Relaxed structures: P21/c Mg3P2O8(011) on P2/c ZnWO4(110)

2 cells of Mg3P2O8(011) on 3 of ZnWO4(110), with [100] along [001]; the film is strained by +1.1% and −4.7% in the plane and +1.8% along its normal. The learned potential PET-MAD placed the film on the substrate, for up to three pairs of terminations. DFT then relaxed up to 6 Å on each side of the interface, with the rest of the substrate held and the rest of the film rigid, and the same atoms of each slab alone.

The interface (48 Mg, 248 O, 32 P, 30 W and 30 Zn atoms), relaxed in r2SCAN+rVV10:
388
Lattice="4.9083 0 0 -0.1173 22.063 0 0 0 56" pbc="T T F"
O 3.623 1.726 6.654
O 3.584 9.08 6.654
O 3.545 16.434 6.654
O 4.23 4.654 6.886
O 4.191 12.009 6.886
O 4.152 19.363 6.886
W 3.602 3.131 7.657
W 3.563 10.486 7.657
W 3.524 17.84 7.657
Zn 4.062 6.286 7.753
Zn 4.023 13.64 7.753
Zn 3.984 20.995 7.753
O 1.924 3.531 8.053
O 1.885 10.886 8.053
O 1.845 18.24 8.053
O 0.621 0.104 8.166
O 0.582 7.458 8.166
O 0.542 14.812 8.166
O 4.44 2.743 9.226
O 4.401 10.097 9.226
O 4.362 17.451 9.226
O 2.832 6.388 9.267
O 2.793 13.742 9.267
O 2.753 21.097 9.267
W 1.319 0.027 9.793
W 1.28 7.381 9.793
W 1.241 14.736 9.793
Zn 1.225 3.642 9.871
Zn 1.186 10.996 9.871
Zn 1.147 18.35 9.871
O 0.33 5.458 10.022
O 0.291 12.812 10.022
O 0.252 20.166 10.022
O 2.056 1.621 10.054
O 2.017 8.975 10.054
O 1.978 16.329 10.054
O 4.673 0.314 10.863
O 2.959 4.178 10.922
O 4.634 7.668 10.863
O 2.92 11.532 10.922
O 4.595 15.023 10.863
O 2.881 18.887 10.922
Zn 3.753 2.11 11.093
W 3.726 5.77 11.15
Zn 3.714 9.464 11.093
W 3.687 13.124 11.15
Zn 3.675 16.819 11.093
W 3.647 20.479 11.15
O 2.172 6.737 11.623
O 2.133 14.091 11.623
O 2.094 21.446 11.623
O 0.536 3.071 11.801
O 0.497 10.425 11.801
O 0.458 17.779 11.801
O 4.481 5.665 12.764
O 4.442 13.02 12.764
O 4.403 20.374 12.764
O 2.838 1.991 12.916
O 2.798 9.345 12.916
O 2.759 16.7 12.916
W 1.286 2.974 13.422
Zn 1.266 6.631 13.439
W 1.247 10.329 13.422
Zn 1.227 13.985 13.439
W 1.207 17.683 13.422
Zn 1.188 21.339 13.439
O 2.027 4.592 13.643
O 1.988 11.946 13.643
O 1.949 19.301 13.643
O 0.384 1.063 13.676
O 0.344 8.418 13.676
O 0.305 15.772 13.676
O 4.642 3.277 14.485
O 2.96 7.103 14.518
O 4.603 10.631 14.485
O 2.92 14.457 14.518
O 4.564 17.985 14.485
O 2.881 21.811 14.518
W 3.74 1.366 14.739
Zn 3.72 5.064 14.722
W 3.701 8.72 14.739
Zn 3.681 12.418 14.722
W 3.662 16.075 14.739
Zn 3.642 19.772 14.722
O 2.188 2.349 15.245
O 2.149 9.703 15.245
O 2.11 17.058 15.245
O 0.505 6.029 15.397
O 0.466 13.383 15.397
O 0.427 20.738 15.397
O 4.481 1.265 16.369
O 4.442 8.619 16.369
O 4.403 15.973 16.369
O 2.798 4.945 16.521
O 2.759 12.299 16.521
O 2.72 19.654 16.521
Zn 1.266 2.23 17.044
W 1.247 5.928 17.027
Zn 1.227 9.585 17.044
W 1.208 13.282 17.027
Zn 1.188 16.939 17.044
W 1.168 20.637 17.027
O 2.027 0.191 17.248
O 1.988 7.546 17.248
O 1.949 14.9 17.248
O 0.344 4.017 17.281
O 0.305 11.372 17.281
O 0.266 18.726 17.281
O 2.96 2.702 18.123
O 4.603 6.23 18.09
O 2.92 10.056 18.123
O 4.564 13.585 18.09
O 2.881 17.411 18.123
O 4.525 20.939 18.09
Zn 3.72 0.663 18.328
W 3.701 4.32 18.345
Zn 3.681 8.018 18.328
W 3.662 11.674 18.345
Zn 3.642 15.372 18.328
W 3.623 19.028 18.345
O 2.149 5.303 18.85
O 2.11 12.657 18.85
O 2.071 20.012 18.85
O 0.505 1.629 19.003
O 0.466 8.983 19.003
O 0.427 16.337 19.003
O 4.438 4.217 19.975
O 4.391 11.569 19.976
O 4.388 18.931 19.958
O 2.818 0.536 20.099
O 2.714 15.24 20.108
O 2.756 7.918 20.161
W 1.277 1.474 20.604
W 1.195 8.895 20.637
Zn 1.164 12.548 20.649
W 1.18 16.259 20.621
Zn 1.192 19.898 20.633
Zn 1.21 5.08 20.693
O 1.934 17.865 20.811
O 2.013 3.099 20.888
O 0.292 6.935 20.899
O 1.954 10.485 20.902
O 0.243 14.319 20.885
O 0.287 21.669 20.881
O 4.644 1.774 21.715
O 4.544 16.559 21.671
O 2.892 20.366 21.658
O 2.86 5.616 21.751
O 4.6 9.181 21.781
O 2.802 13.004 21.815
W 3.656 7.194 21.939
W 3.607 14.62 21.938
Zn 3.671 18.344 21.865
Zn 3.666 3.547 21.984
W 3.649 21.953 21.987
Zn 3.617 10.98 22.068
O 2.077 15.663 22.406
O 2.225 0.87 22.462
O 2.107 8.236 22.484
O 0.351 11.984 22.645
O 0.465 19.34 22.575
O 0.429 4.354 22.713
O 4.351 7.1 23.563
O 4.28 14.628 23.56
O 4.33 21.731 23.599
O 2.904 18.41 23.674
O 2.922 3.624 23.874
O 2.717 10.993 23.912
Zn 1.015 8.16 23.994
Zn 1.068 15.503 24.102
W 1.289 18.964 24.103
Zn 1.348 0.253 24.164
W 1.183 3.636 24.209
W 1.316 12.095 24.167
O 0.661 17.31 24.433
O 0.723 1.972 24.645
O 1.753 13.769 24.639
O 2.056 20.696 24.657
O 0.321 11.425 25.428
O 0.818 4.599 25.621
O 0.698 8.834 25.665
O 0.161 19.551 25.798
Mg 3.396 20.72 26.155
Mg 4.164 10.062 26.539
P 1.298 8.291 27.034
O 0.99 17.56 27.001
O 1.25 6.806 27.055
O 2.757 8.737 27.153
P 0.845 19.052 27.155
O 3.533 0.181 27.342
O 2.275 19.584 27.277
Mg 0.54 5.133 27.513
O 3.337 11.49 27.546
O 0.355 8.973 28.049
Mg 0.453 16.217 28.09
O -0.026 19.579 28.26
O 4.369 3.603 28.493
O 3.796 5.969 28.483
O 1.941 4.207 28.579
O 1.89 15.046 28.569
O 3.581 16.93 28.642
O 4.331 14.611 28.714
P 3.532 0.295 28.858
P 3.343 4.609 29.042
Mg 3.551 8.037 29.04
P 3.508 11.401 29.042
Mg 3.214 19.054 29.145
Mg 0.963 2.528 29.243
P 3.201 15.54 29.166
Mg 0.951 13.448 29.333
O 0.028 0.685 29.362
O 2.531 1.335 29.41
O 0.064 11.697 29.429
O 3.106 10.019 29.636
O 2.945 21.053 29.581
O 2.577 12.39 29.779
O 1.901 7.347 30.239
O 1.667 18.244 30.223
Mg 1.306 21.846 30.412
Mg 1.435 10.757 30.478
O 3.343 4.622 30.593
O 3.091 15.586 30.695
O 4.384 7.395 30.863
O 4.191 18.448 30.986
O 0.809 2.881 31.229
O 0.736 13.939 31.247
P 0.884 7.754 31.311
P 0.729 18.77 31.332
O 0.831 20.288 31.522
O 0.895 9.266 31.564
Mg 2.996 6.296 31.659
Mg 2.843 17.29 31.713
Mg 4.068 3.597 32.115
Mg 4.01 14.628 32.115
O 1.253 0.627 32.275
O 1.194 11.659 32.275
P 1.284 2.143 32.502
P 1.225 13.174 32.502
O 1.311 7.023 32.609
O 1.252 18.054 32.609
O 2.703 2.495 32.905
O 2.645 13.526 32.905
O 3.761 5.255 33.15
O 3.703 16.286 33.15
Mg 0.643 10.136 33.317
Mg 0.585 21.167 33.317
O 0.307 2.594 33.592
O 0.248 13.625 33.592
O 4.456 8.598 34.234
O 3.921 10.979 34.167
O 4.398 19.629 34.234
O 3.862 22.011 34.167
O 2.054 9.275 34.331
O 1.995 20.307 34.331
Mg 3.659 1.962 34.725
P 3.792 5.32 34.681
Mg 1.174 7.479 34.725
Mg 3.601 12.993 34.725
P 3.734 16.352 34.681
Mg 1.115 18.511 34.725
P 3.463 9.636 34.769
P 3.405 20.668 34.769
O 0.293 5.68 35.121
O 0.234 16.712 35.121
O 2.797 6.357 35.214
O 2.739 17.388 35.214
O 3.333 3.977 35.282
O 3.274 15.009 35.282
O 2.104 1.334 35.859
O 2.045 12.365 35.859
Mg 1.705 4.821 36.133
Mg 1.646 15.853 36.133
O 3.493 9.704 36.298
O 3.434 20.735 36.298
O 4.614 1.424 36.54
O 4.555 12.456 36.54
O 1.039 7.943 36.842
O 0.981 18.974 36.842
P 1.123 1.783 36.946
P 1.064 12.814 36.946
O 1.147 3.299 37.172
O 1.088 14.331 37.172
Mg 3.246 0.331 37.334
Mg 3.187 11.362 37.334
Mg 4.313 8.676 37.734
Mg 4.255 19.707 37.734
O 1.498 5.706 37.895
O 1.439 16.738 37.895
P 1.529 7.222 38.122
P 1.47 18.253 38.122
O 1.614 1.07 38.229
O 1.556 12.102 38.229
O 2.948 7.574 38.524
O 2.89 18.605 38.524
O 4.006 10.334 38.77
O 3.947 21.365 38.77
Mg 0.947 4.183 38.936
Mg 0.888 15.214 38.936
O 0.552 7.672 39.212
O 0.493 18.704 39.212
O 4.225 5.027 39.787
O 4.166 16.058 39.787
O 4.76 2.645 39.853
O 4.701 13.677 39.853
O 2.357 3.323 39.951
O 2.298 14.354 39.951
Mg 1.478 1.527 40.345
Mg 3.904 7.041 40.344
P 4.037 10.399 40.3
Mg 1.419 12.558 40.345
Mg 3.846 18.072 40.344
P 3.979 21.43 40.3
P 3.767 3.683 40.388
P 3.708 14.715 40.388
O 0.538 10.759 40.741
O 0.479 21.791 40.741
O 3.101 0.404 40.834
O 3.042 11.435 40.834
O 3.578 9.056 40.901
O 3.519 20.087 40.901
O 2.349 6.413 41.479
O 2.29 17.444 41.479
Mg 1.95 9.9 41.753
Mg 1.891 20.932 41.753
O 3.797 3.751 41.918
O 3.738 14.783 41.918
O 4.859 6.503 42.16
O 4.8 17.535 42.16
O 1.343 1.99 42.462
O 1.284 13.022 42.462
P 1.368 6.862 42.565
P 1.309 17.893 42.565
O 1.392 8.378 42.792
O 1.333 19.41 42.792
Mg 3.491 5.41 42.954
Mg 3.432 16.441 42.954
Mg 4.63 2.739 43.381
Mg 4.572 13.77 43.381
O 1.694 10.779 43.526
O 1.635 21.81 43.526
P 1.835 1.264 43.743
P 1.776 12.296 43.743
O 1.848 6.107 43.827
O 1.789 17.138 43.827
O 3.274 1.586 44.114
O 3.215 12.617 44.114
O 4.311 4.431 44.429
O 4.252 15.462 44.429
Mg 1.174 9.248 44.614
Mg 1.115 20.279 44.614
O 0.873 1.75 44.841
O 0.814 12.782 44.841
O 0.052 7.63 45.48
O 4.435 10.004 45.457
O -0.007 18.662 45.48
O 4.377 21.036 45.457
O 2.559 8.311 45.64
O 2.5 19.343 45.64
Mg 1.665 6.51 45.782
Mg 1.607 17.542 45.782
Mg 4.199 1.011 45.978
P 4.249 4.433 45.968
Mg 4.141 12.043 45.978
P 4.191 15.464 45.968
P 3.989 8.659 46.106
P 3.93 19.69 46.106
O 3.842 3.045 46.476
O 0.71 4.848 46.509
O 3.162 5.372 46.502
O 3.784 14.077 46.476
O 0.651 15.879 46.509
O 3.103 16.404 46.502
O 2.562 0.439 46.99
O 2.504 11.47 46.99
Mg 2.109 3.7 47.248
Mg 2.05 14.732 47.248
O 4.039 8.694 47.62
O 3.98 19.726 47.62
O 0.184 0.544 47.795
O 0.126 11.575 47.795
P 1.644 0.863 48.185
P 1.585 11.895 48.185
Mg 3.655 10.39 48.423
Mg 3.596 21.421 48.423
O 1.729 2.36 48.468
O 1.67 13.391 48.468
O 2.067 11.024 49.348
O 2.009 22.055 49.348

The strained slab of P21/c Mg3P2O8(011) alone (48 Mg, 128 O and 32 P atoms), relaxed in r2SCAN+rVV10:
208
Lattice="4.9083 0 0 -0.1173 22.063 0 0 0 38.4" pbc="T T F"
O 0.564 9.027 7.386
O 0.505 20.058 7.386
O 0.951 6.664 8.267
Mg 3.876 9.66 8.3
O 0.893 17.696 8.267
Mg 3.817 20.691 8.3
P 1.042 8.158 8.553
P 0.983 19.19 8.553
O 2.502 8.471 8.941
O 2.443 19.503 8.941
O 3.539 0.32 9.116
O 3.481 11.351 9.116
Mg 0.567 5.315 9.478
Mg 0.508 16.347 9.478
O 0.127 8.585 9.748
O 0.068 19.617 9.748
O 4.421 3.64 10.225
O 1.967 4.167 10.221
O 4.363 14.672 10.226
O 1.909 15.199 10.221
O 3.739 5.97 10.251
O 3.681 17.002 10.251
P 3.595 0.355 10.629
P 3.536 11.387 10.628
P 3.337 4.582 10.762
Mg 3.393 8.003 10.757
P 3.279 15.613 10.762
Mg 3.334 19.035 10.757
Mg 1.012 2.507 10.949
Mg 0.954 13.539 10.949
O 0.115 0.707 11.091
O 0.056 11.739 11.091
O 2.621 1.381 11.253
O 3.095 10.04 11.28
O 2.562 12.412 11.253
O 3.036 21.071 11.28
O 1.802 7.252 11.89
O 1.743 18.283 11.89
Mg 1.44 10.798 12.117
Mg 1.381 21.829 12.117
O 3.281 4.583 12.301
O 3.222 15.615 12.301
O 4.312 7.425 12.62
O 4.253 18.457 12.62
O 0.83 2.907 12.905
O 0.771 13.939 12.905
P 0.843 7.747 12.988
P 0.785 18.779 12.988
O 0.929 9.265 13.202
O 0.87 20.296 13.202
Mg 2.954 6.274 13.354
Mg 2.895 17.306 13.354
Mg 4.093 3.602 13.78
Mg 4.034 14.634 13.78
O 1.277 0.633 13.94
O 1.219 11.665 13.94
P 1.308 2.149 14.168
P 1.25 13.18 14.168
O 1.335 7.029 14.275
O 1.276 18.06 14.275
O 2.728 2.501 14.57
O 2.669 13.532 14.57
O 3.785 5.26 14.815
O 3.727 16.292 14.815
Mg 0.668 10.142 14.982
Mg 0.609 21.173 14.982
O 0.331 2.599 15.257
O 0.273 13.631 15.257
O 3.945 10.985 15.832
O 3.887 22.017 15.832
O 4.481 8.604 15.899
O 4.422 19.635 15.899
O 2.078 9.281 15.996
O 2.019 20.313 15.996
P 3.817 5.326 16.346
P 3.758 16.357 16.346
Mg 3.684 1.968 16.39
Mg 1.198 7.485 16.39
P 3.487 9.642 16.434
Mg 3.625 12.999 16.39
Mg 1.139 18.517 16.39
P 3.429 20.673 16.434
O 0.317 5.686 16.786
O 0.258 16.718 16.786
O 3.357 3.983 16.947
O 2.822 6.362 16.879
O 3.299 15.014 16.947
O 2.763 17.394 16.879
O 2.128 1.34 17.524
O 2.07 12.371 17.524
Mg 1.729 4.827 17.799
Mg 1.67 15.859 17.799
O 3.517 9.71 17.964
O 3.459 20.741 17.964
O 4.638 1.43 18.205
O 4.58 12.462 18.205
O 1.063 7.949 18.507
O 1.005 18.98 18.507
P 1.147 1.789 18.611
P 1.088 12.82 18.611
O 1.171 3.305 18.837
O 1.113 14.337 18.837
Mg 3.27 0.337 18.999
Mg 3.212 11.368 18.999
Mg 4.337 8.681 19.4
Mg 4.279 19.713 19.4
O 1.522 5.712 19.56
O 1.464 16.744 19.56
P 1.553 7.228 19.787
P 1.495 18.259 19.787
O 1.639 1.076 19.894
O 1.58 12.108 19.894
O 2.973 7.58 20.19
O 2.914 18.611 20.19
O 4.03 10.339 20.435
O 3.972 21.371 20.435
Mg 0.971 4.189 20.602
Mg 0.913 15.22 20.602
O 0.576 7.678 20.877
O 0.518 18.71 20.877
O 4.784 2.651 21.518
O 4.249 5.033 21.452
O 4.726 13.683 21.518
O 4.19 16.064 21.452
O 2.381 3.329 21.616
O 2.323 14.36 21.616
Mg 1.502 1.532 22.01
Mg 3.929 7.047 22.01
P 4.062 10.405 21.965
Mg 1.443 12.564 22.01
Mg 3.87 18.078 22.01
P 4.003 21.436 21.965
P 3.791 3.689 22.053
P 3.732 14.721 22.053
O 0.562 10.765 22.406
O 0.503 21.797 22.406
O 3.125 0.41 22.499
O 3.067 11.441 22.499
O 3.602 9.062 22.566
O 3.543 20.093 22.566
O 2.373 6.419 23.144
O 2.315 17.45 23.144
Mg 1.974 9.906 23.418
Mg 1.915 20.938 23.418
O 3.821 3.757 23.583
O 3.762 14.789 23.583
O -0.025 6.509 23.825
O -0.084 17.541 23.825
O 1.367 1.996 24.127
O 1.308 13.028 24.127
P 1.392 6.867 24.23
P 1.333 17.899 24.23
O 1.416 8.384 24.457
O 1.357 19.416 24.457
Mg 3.515 5.415 24.619
Mg 3.457 16.447 24.619
Mg 4.655 2.744 25.047
Mg 4.596 13.776 25.047
O 1.718 10.785 25.191
O 1.659 21.816 25.191
P 1.859 1.27 25.409
P 1.801 12.302 25.409
O 1.872 6.113 25.492
O 1.814 17.144 25.492
O 3.298 1.592 25.779
O 3.239 12.623 25.779
O 4.335 4.436 26.094
O 4.276 15.468 26.094
Mg 1.198 9.254 26.28
Mg 1.14 20.285 26.28
O 0.897 1.756 26.506
O 0.839 12.788 26.506
O 0.076 7.636 27.145
O 4.46 10.01 27.122
O 0.017 18.668 27.145
O 4.401 21.042 27.122
O 2.583 8.317 27.305
O 2.525 19.349 27.305
Mg 1.69 6.516 27.447
Mg 1.631 17.548 27.447
Mg 4.223 1.017 27.643
P 4.274 4.438 27.633
Mg 4.165 12.049 27.643
P 4.215 15.47 27.633
P 4.013 8.664 27.772
P 3.954 19.696 27.772
O 3.867 3.051 28.141
O 3.808 14.083 28.141
O 0.734 4.854 28.174
O 3.186 5.378 28.167
O 0.675 15.885 28.174
O 3.127 16.41 28.167
O 2.587 0.445 28.655
O 2.528 11.476 28.655
Mg 2.133 3.706 28.913
Mg 2.075 14.738 28.913
O 4.063 8.7 29.285
O 4.004 19.732 29.285
O 0.209 0.55 29.46
O 0.15 11.581 29.46
P 1.668 0.869 29.85
P 1.609 11.901 29.85
O 1.753 2.365 30.133
Mg 3.679 10.396 30.088
O 1.695 13.397 30.133
Mg 3.62 21.427 30.088
O 2.15 -0.002 31.013
O 2.091 11.029 31.013

The interface (48 Mg, 248 O, 32 P, 30 W and 30 Zn atoms), relaxed in r2SCAN+rVV10:
388
Lattice="4.9083 0 0 -0.1173 22.063 0 0 0 56" pbc="T T F"
O 0.732 0.321 6.56
O 0.693 7.675 6.56
O 0.654 15.029 6.56
O 2.896 6.488 7.79
O 2.857 13.842 7.79
O 2.818 21.197 7.79
W 1.414 0.09 8.09
W 1.375 7.445 8.09
W 1.336 14.799 8.09
O 2.092 1.824 8.442
O 2.053 9.178 8.442
O 2.014 16.533 8.442
O 0.524 5.501 8.477
O 0.485 12.855 8.477
O 0.446 20.21 8.477
Zn 1.428 3.778 8.67
Zn 1.389 11.132 8.67
Zn 1.35 18.486 8.67
O 4.75 0.366 9.274
O 3.229 4.178 9.279
O 4.711 7.72 9.274
O 3.19 11.533 9.279
O 4.672 15.074 9.274
O 3.151 18.887 9.279
Zn 3.701 2.008 9.648
W 3.821 5.893 9.562
Zn 3.662 9.362 9.648
W 3.782 13.248 9.562
Zn 3.622 16.717 9.648
W 3.743 20.602 9.562
O 2.308 6.775 10.18
O 2.269 14.13 10.18
O 2.23 21.484 10.18
O 0.533 3.026 10.297
O 0.494 10.38 10.297
O 0.455 17.735 10.297
O 4.551 5.697 11.206
O 4.512 13.051 11.206
O 4.473 20.406 11.206
O 2.831 1.99 11.423
O 2.792 9.345 11.423
O 2.753 16.699 11.423
W 1.282 2.971 11.94
Zn 1.294 6.643 11.88
W 1.243 10.326 11.94
Zn 1.255 13.997 11.88
W 1.204 17.68 11.94
Zn 1.216 21.351 11.88
O 2.044 4.571 12.129
O 2.005 11.925 12.129
O 1.966 19.279 12.129
O 0.377 1.061 12.182
O 0.338 8.416 12.182
O 0.299 15.77 12.182
O 4.642 3.277 12.98
O 2.96 7.103 13.013
O 4.603 10.631 12.98
O 2.92 14.457 13.013
O 4.564 17.985 12.98
O 2.881 21.811 13.013
W 3.74 1.366 13.234
Zn 3.72 5.064 13.217
W 3.701 8.72 13.234
Zn 3.681 12.418 13.217
W 3.662 16.075 13.234
Zn 3.642 19.772 13.217
O 2.188 2.349 13.74
O 2.149 9.703 13.74
O 2.11 17.058 13.74
O 0.505 6.029 13.892
O 0.466 13.383 13.892
O 0.427 20.738 13.892
O 4.481 1.265 14.864
O 4.442 8.619 14.864
O 4.403 15.973 14.864
O 2.798 4.945 15.016
O 2.759 12.299 15.016
O 2.72 19.654 15.016
Zn 1.266 2.23 15.539
W 1.247 5.928 15.522
Zn 1.227 9.585 15.539
W 1.208 13.282 15.522
Zn 1.188 16.939 15.539
W 1.168 20.637 15.522
O 2.027 0.191 15.743
O 1.988 7.546 15.743
O 1.949 14.9 15.743
O 0.344 4.017 15.776
O 0.305 11.372 15.776
O 0.266 18.726 15.776
O 2.96 2.702 16.618
O 4.603 6.23 16.585
O 2.92 10.056 16.618
O 4.564 13.585 16.585
O 2.881 17.411 16.618
O 4.525 20.939 16.585
Zn 3.72 0.663 16.823
W 3.701 4.32 16.839
Zn 3.681 8.018 16.823
W 3.662 11.674 16.839
Zn 3.642 15.372 16.823
W 3.623 19.028 16.839
O 2.149 5.303 17.345
O 2.11 12.657 17.345
O 2.071 20.012 17.345
O 0.505 1.629 17.497
O 0.466 8.983 17.497
O 0.427 16.337 17.497
O 4.442 4.219 18.469
O 4.403 11.573 18.469
O 4.364 18.927 18.469
O 2.798 0.544 18.622
O 2.759 7.899 18.622
O 2.72 15.253 18.622
W 1.247 1.528 19.127
Zn 1.227 5.184 19.144
W 1.208 8.882 19.127
Zn 1.188 12.538 19.144
W 1.168 16.236 19.127
Zn 1.149 19.893 19.144
O 1.988 3.145 19.349
O 1.949 10.499 19.349
O 1.91 17.854 19.349
O 0.305 6.971 19.381
O 0.266 14.325 19.381
O 0.227 21.68 19.381
O 4.594 1.828 20.148
O 2.917 5.646 20.199
O 4.575 9.174 20.188
O 4.542 16.536 20.239
O 2.793 20.384 20.243
O 2.882 13.043 20.277
Zn 3.723 3.618 20.408
W 3.661 7.251 20.399
W 3.575 21.983 20.406
Zn 3.637 10.927 20.481
W 3.647 14.634 20.5
Zn 3.533 18.319 20.549
O 2.147 0.916 20.924
O 2.115 8.241 20.908
O 0.472 4.642 21.041
O 2.084 15.616 20.969
O 0.394 11.856 21.199
O 0.242 19.324 21.193
O 4.387 7.138 22.033
O 4.288 21.963 22.059
O 2.774 3.495 22.16
O 2.673 10.666 22.202
O 4.355 14.559 22.18
O 2.449 18.279 22.25
Zn 1.24 0.94 22.679
O 0.234 2.638 22.706
W 1.223 4.348 22.667
Zn 1.259 8.076 22.668
Zn 1.092 15.804 22.678
W 1.172 11.577 22.804
W 0.95 19.221 22.858
O 1.736 6.102 22.962
O 0.284 9.695 23.093
O 1.582 20.935 23.075
O 1.825 13.229 23.156
O 0.007 17.392 23.159
Zn 3.534 6.371 23.682
O 2.929 1.222 23.838
Zn 3.387 21.334 23.761
O 4.545 4.728 23.898
O 2.902 8.288 23.868
O 4.513 11.823 23.917
Zn 3.593 13.574 23.894
O 4.26 19.623 23.933
O 2.498 16.057 24.027
W 3.751 2.837 24.197
W 3.625 9.952 24.263
W 3.333 17.678 24.319
O 2.132 3.94 24.445
O 2.129 10.902 24.606
O 1.862 18.735 24.625
O 0.288 2.279 25.048
O 3.653 14.105 25.738
O 4.214 9.489 25.828
O 3.972 17.443 25.882
O 3.243 2.889 26.184
Mg 1.379 3.562 26.324
Mg 2.078 14.928 26.678
O 3.829 0.533 26.796
O 3.956 11.838 26.864
P 4.149 13.305 27.031
P 3.898 1.969 27.319
O 0.719 13.625 27.257
O 1.433 5.119 27.492
O 0.434 2.376 27.593
Mg 3.561 10.158 27.648
O 1.486 16.463 27.603
Mg 3.387 21.231 28.038
O 3.231 13.905 28.12
O 3.071 2.294 28.525
O 2.446 8.599 28.574
O 1.853 10.958 28.592
O 0.006 9.202 28.724
O 2.356 19.585 28.727
O -0.097 20.082 28.667
O 1.633 21.909 28.732
P 1.556 5.26 28.998
P 1.567 16.38 29.112
P 1.422 9.59 29.154
Mg 1.557 12.998 29.152
P 1.251 20.517 29.238
Mg 1.365 1.936 29.347
O 2.998 5.647 29.404
Mg 3.93 7.493 29.352
Mg 3.885 18.449 29.395
O 0.596 6.32 29.59
O 3.005 16.679 29.569
O 1.131 14.996 29.686
O 1.132 3.968 29.765
O 0.604 17.367 29.802
O 4.829 12.273 30.333
O 4.725 1.091 30.354
Mg 4.354 4.732 30.524
Mg 4.397 15.74 30.576
O 1.448 9.596 30.701
O 1.175 20.522 30.772
O 2.408 12.387 30.992
O 2.334 1.326 31.138
O 3.763 7.833 31.337
O 3.694 18.881 31.349
P 3.788 1.644 31.447
P 3.833 12.708 31.42
O 3.896 3.165 31.624
O 3.888 14.221 31.661
Mg 0.985 0.146 31.816
Mg 1.043 11.25 31.775
Mg 2.114 8.544 32.222
Mg 2.056 19.575 32.222
O 4.207 5.574 32.382
O 4.149 16.606 32.382
P 4.238 7.09 32.609
P 4.18 18.122 32.609
O 4.324 0.939 32.716
O 4.265 11.97 32.716
O 0.749 7.442 33.012
O 0.691 18.474 33.012
O 1.807 10.202 33.257
O 1.749 21.233 33.257
Mg 3.656 4.051 33.424
Mg 3.598 15.083 33.424
O 3.261 7.541 33.699
O 3.203 18.572 33.699
O 2.561 2.514 34.341
O 2.026 4.895 34.274
O 2.502 13.545 34.341
O 1.967 15.927 34.274
O 0.158 3.191 34.438
O 0.1 14.223 34.438
Mg 4.187 1.395 34.832
Mg 1.705 6.909 34.832
P 1.838 10.267 34.788
Mg 4.128 12.426 34.832
Mg 1.647 17.941 34.832
P 1.78 21.299 34.788
P 1.568 3.552 34.876
P 1.509 14.583 34.876
O 3.247 10.627 35.228
O 3.189 21.659 35.228
O 0.902 0.272 35.321
O 0.844 11.304 35.321
O 1.379 8.924 35.389
O 1.32 19.956 35.389
O 0.15 6.281 35.966
O 0.091 17.312 35.966
Mg 4.659 9.768 36.241
Mg 4.6 20.8 36.241
O 1.598 3.62 36.406
O 1.539 14.651 36.406
O 2.66 6.371 36.647
O 2.601 17.403 36.647
O 4.052 1.858 36.949
O 3.994 12.89 36.949
P 4.077 6.73 37.053
P 4.018 17.761 37.053
O 4.101 8.246 37.279
O 4.043 19.278 37.279
Mg 1.292 5.278 37.441
Mg 1.234 16.309 37.441
Mg 2.418 2.591 37.842
Mg 2.359 13.623 37.842
O 4.452 10.653 38.002
O 4.394 21.685 38.002
P 4.542 1.138 38.229
P 4.483 12.169 38.229
O 4.569 6.018 38.336
O 4.51 17.049 38.336
O 1.053 1.49 38.632
O 0.994 12.521 38.632
O 2.111 4.249 38.877
O 2.052 15.281 38.877
Mg 3.901 9.13 39.043
Mg 3.843 20.162 39.043
O 3.565 1.588 39.319
O 3.506 12.62 39.319
O 2.271 9.974 39.894
O 2.212 21.006 39.894
O 2.806 7.593 39.961
O 2.747 18.624 39.961
O 0.403 8.27 40.058
O 0.344 19.302 40.058
P 2.142 4.315 40.407
P 2.083 15.346 40.407
Mg 2.009 0.957 40.451
Mg 4.432 6.474 40.452
P 1.813 8.631 40.495
Mg 1.95 11.988 40.451
Mg 4.373 17.505 40.452
P 1.754 19.662 40.495
O 3.551 4.675 40.848
O 3.492 15.706 40.848
O 1.147 5.351 40.941
O 1.089 16.383 40.941
O 1.683 2.972 41.008
O 1.624 14.003 41.008
O 0.454 0.329 41.586
O 0.395 11.36 41.586
Mg 0.054 3.816 41.86
Mg -0.004 14.847 41.86
O 1.843 8.699 42.025
O 1.784 19.73 42.025
O 2.964 0.419 42.267
O 2.905 11.45 42.267
O 4.297 6.937 42.569
O 4.239 17.969 42.569
P 4.381 0.777 42.672
P 4.322 11.809 42.672
O 4.405 2.294 42.899
O 4.346 13.325 42.899
Mg 1.537 10.357 43.061
Mg 1.478 21.388 43.061
Mg 2.676 7.686 43.489
Mg 2.618 18.717 43.489
O 4.707 4.695 43.633
O 4.648 15.726 43.633
O 4.861 0.023 43.934
P 4.789 6.211 43.851
O 4.802 11.054 43.934
P 4.731 17.243 43.851
O 1.32 6.533 44.221
O 1.261 17.564 44.221
O 2.357 9.378 44.536
O 2.298 20.409 44.536
Mg 4.187 3.164 44.721
Mg 4.128 14.195 44.721
O 3.827 6.697 44.948
O 3.769 17.729 44.948
O 3.065 1.546 45.587
O 2.54 3.92 45.564
O 3.006 12.577 45.587
O 2.481 14.951 45.564
O 0.664 2.227 45.747
O 0.605 13.258 45.747
Mg 4.678 0.426 45.889
Mg 4.62 11.457 45.889
Mg 2.245 5.958 46.085
P 2.295 9.38 46.075
Mg 2.187 16.99 46.085
P 2.237 20.411 46.075
P 2.093 2.574 46.214
P 2.035 13.606 46.214
O 1.888 7.992 46.583
O 3.664 9.795 46.616
O 1.208 10.319 46.609
O 1.83 19.024 46.583
O 3.606 20.826 46.616
O 1.149 21.351 46.609
O 0.608 5.386 47.097
O 0.55 16.418 47.097
Mg 0.155 8.647 47.355
Mg 0.096 19.679 47.355
O 2.143 2.61 47.727
O 2.085 13.641 47.727
O 3.139 5.491 47.902
O 3.08 16.523 47.902
P 4.598 5.811 48.292
P 4.539 16.842 48.292
Mg 1.759 4.306 48.53
Mg 1.701 15.337 48.53
O 4.683 7.307 48.575
O 4.625 18.338 48.575
O 0.172 4.939 49.455
O 0.113 15.971 49.455
